Relaxed structures from a DFT study of the Σ85 (760)[001] symmetric tilt grain boundary in fcc Ir

They can include metastable forms and reference structures, such as a clean host or a free molecule. Learned potentials proposed many of the starting structures, and made any amorphous part.

The cleaved cell (Ir142), relaxed in r2SCAN under constraints:
142
Lattice="3.845 0 0 1.9225 17.7245 0 0 0 42.9631" pbc="T T F"
Ir 2.884 5.324 6.619
Ir 2.884 2.671 6.793
Ir 2.884 0.008 6.963
Ir 4.806 15.079 7.119
Ir 0.961 4.1 7.834
Ir 0.961 6.749 7.771
Ir 0.961 1.436 8.091
Ir 2.884 16.451 8.176
Ir 2.884 13.746 8.438
Ir 2.884 10.987 8.726
Ir 2.884 8.245 8.904
Ir 2.884 5.565 9.18
Ir 2.884 2.862 9.41
Ir 2.884 0.176 9.567
Ir 4.806 15.167 9.686
Ir 4.806 12.441 9.766
Ir 4.806 9.752 10.022
Ir 0.961 7.066 10.398
Ir 0.961 4.342 10.647
Ir 0.961 1.632 10.839
Ir 2.884 16.625 10.96
Ir 2.884 13.895 11.119
Ir 2.884 11.185 11.331
Ir 2.884 8.486 11.581
Ir 2.884 5.788 11.861
Ir 2.884 3.08 12.083
Ir 2.884 0.378 12.231
Ir 4.806 15.381 12.36
Ir 4.806 12.654 12.523
Ir 4.806 9.924 12.781
Ir 0.961 7.218 13.114
Ir 0.961 4.528 13.363
Ir 0.961 1.834 13.544
Ir 2.884 16.848 13.651
Ir 2.884 14.129 13.772
Ir 2.884 11.397 13.975
Ir 2.884 8.676 14.3
Ir 2.884 5.982 14.626
Ir 2.884 3.288 14.844
Ir 2.884 0.591 14.967
Ir 4.806 15.599 15.064
Ir 4.806 12.865 15.2
Ir 4.806 10.13 15.452
Ir 0.961 7.422 15.848
Ir 0.961 4.74 16.115
Ir 0.961 2.03 16.307
Ir 2.884 14.336 16.429
Ir 2.884 17.04 16.358
Ir 2.884 11.623 16.622
Ir 2.884 8.904 17.024
Ir 2.884 6.199 17.417
Ir 2.884 3.491 17.623
Ir 2.884 0.781 17.697
Ir 4.806 15.789 17.746
Ir 4.806 13.074 17.863
Ir 4.806 10.367 18.09
Ir 0.961 7.652 18.613
Ir 0.961 4.953 18.916
Ir 0.961 2.238 19.036
Ir 2.884 14.536 19.132
Ir 2.884 17.243 19.078
Ir 2.884 11.805 19.293
Ir 2.884 9.074 19.787
Ir 2.884 6.415 20.192
Ir 2.884 0.975 20.429
Ir 2.884 3.709 20.379
Ir 4.806 13.274 20.53
Ir 4.806 15.982 20.454
Ir 4.806 10.609 20.679
Ir 0.961 7.934 21.321
Ir 0.961 5.171 21.726
Ir 0.961 2.408 21.782
Ir 2.884 14.688 21.818
Ir 2.884 17.392 21.795
Ir 2.884 11.958 21.913
Ir 2.884 9.031 22.903
Ir 2.884 3.819 23.146
Ir 2.884 6.531 23.088
Ir 2.884 1.06 23.154
Ir 4.806 10.68 23.231
Ir 4.806 13.384 23.174
Ir 4.806 16.074 23.159
Ir 0.961 2.457 24.52
Ir 0.961 5.248 24.539
Ir 2.884 12.048 24.479
Ir 2.884 14.737 24.51
Ir 2.884 17.434 24.517
Ir 0.961 8.185 24.826
Ir 4.806 10.734 25.72
Ir 4.806 13.374 25.826
Ir 2.884 1.05 25.88
Ir 2.884 3.801 25.908
Ir 4.806 16.061 25.865
Ir 2.884 6.558 26.041
Ir 2.884 9.167 26.517
Ir 2.884 11.923 27.077
Ir 2.884 14.64 27.202
Ir 2.884 17.341 27.236
Ir 0.961 2.345 27.262
Ir 0.961 5.08 27.348
Ir 0.961 7.757 27.687
Ir 4.806 10.463 28.257
Ir 4.806 13.187 28.482
Ir 2.884 0.895 28.612
Ir 4.806 15.902 28.575
Ir 2.884 3.612 28.674
Ir 2.884 6.306 28.885
Ir 2.884 8.997 29.3
Ir 2.884 11.724 29.711
Ir 2.884 14.451 29.893
Ir 0.961 2.149 30.002
Ir 2.884 17.157 29.955
Ir 0.961 4.853 30.134
Ir 0.961 7.546 30.401
Ir 4.806 10.276 30.903
Ir 4.806 12.98 31.164
Ir 2.884 0.685 31.34
Ir 4.806 15.694 31.288
Ir 2.884 3.406 31.408
Ir 2.884 6.095 31.616
Ir 2.884 8.786 31.962
Ir 2.884 11.532 32.356
Ir 2.884 14.285 32.552
Ir 2.884 16.999 32.639
Ir 0.961 1.969 32.712
Ir 0.961 4.649 32.859
Ir 0.961 7.32 33.128
Ir 4.806 10.013 33.505
Ir 4.806 12.791 33.813
Ir 2.884 0.493 34.13
Ir 4.806 15.503 34.063
Ir 2.884 3.202 34.201
Ir 2.884 5.876 34.416
Ir 2.884 8.538 34.719
Ir 2.884 11.254 35.095
Ir 2.884 14.008 35.222
Ir 0.961 1.788 35.327
Ir 2.884 16.81 35.252
Ir 0.961 4.438 35.477
Ir 0.961 7.097 35.746
Ir 4.806 9.783 36.079
Ir 4.806 12.445 36.344
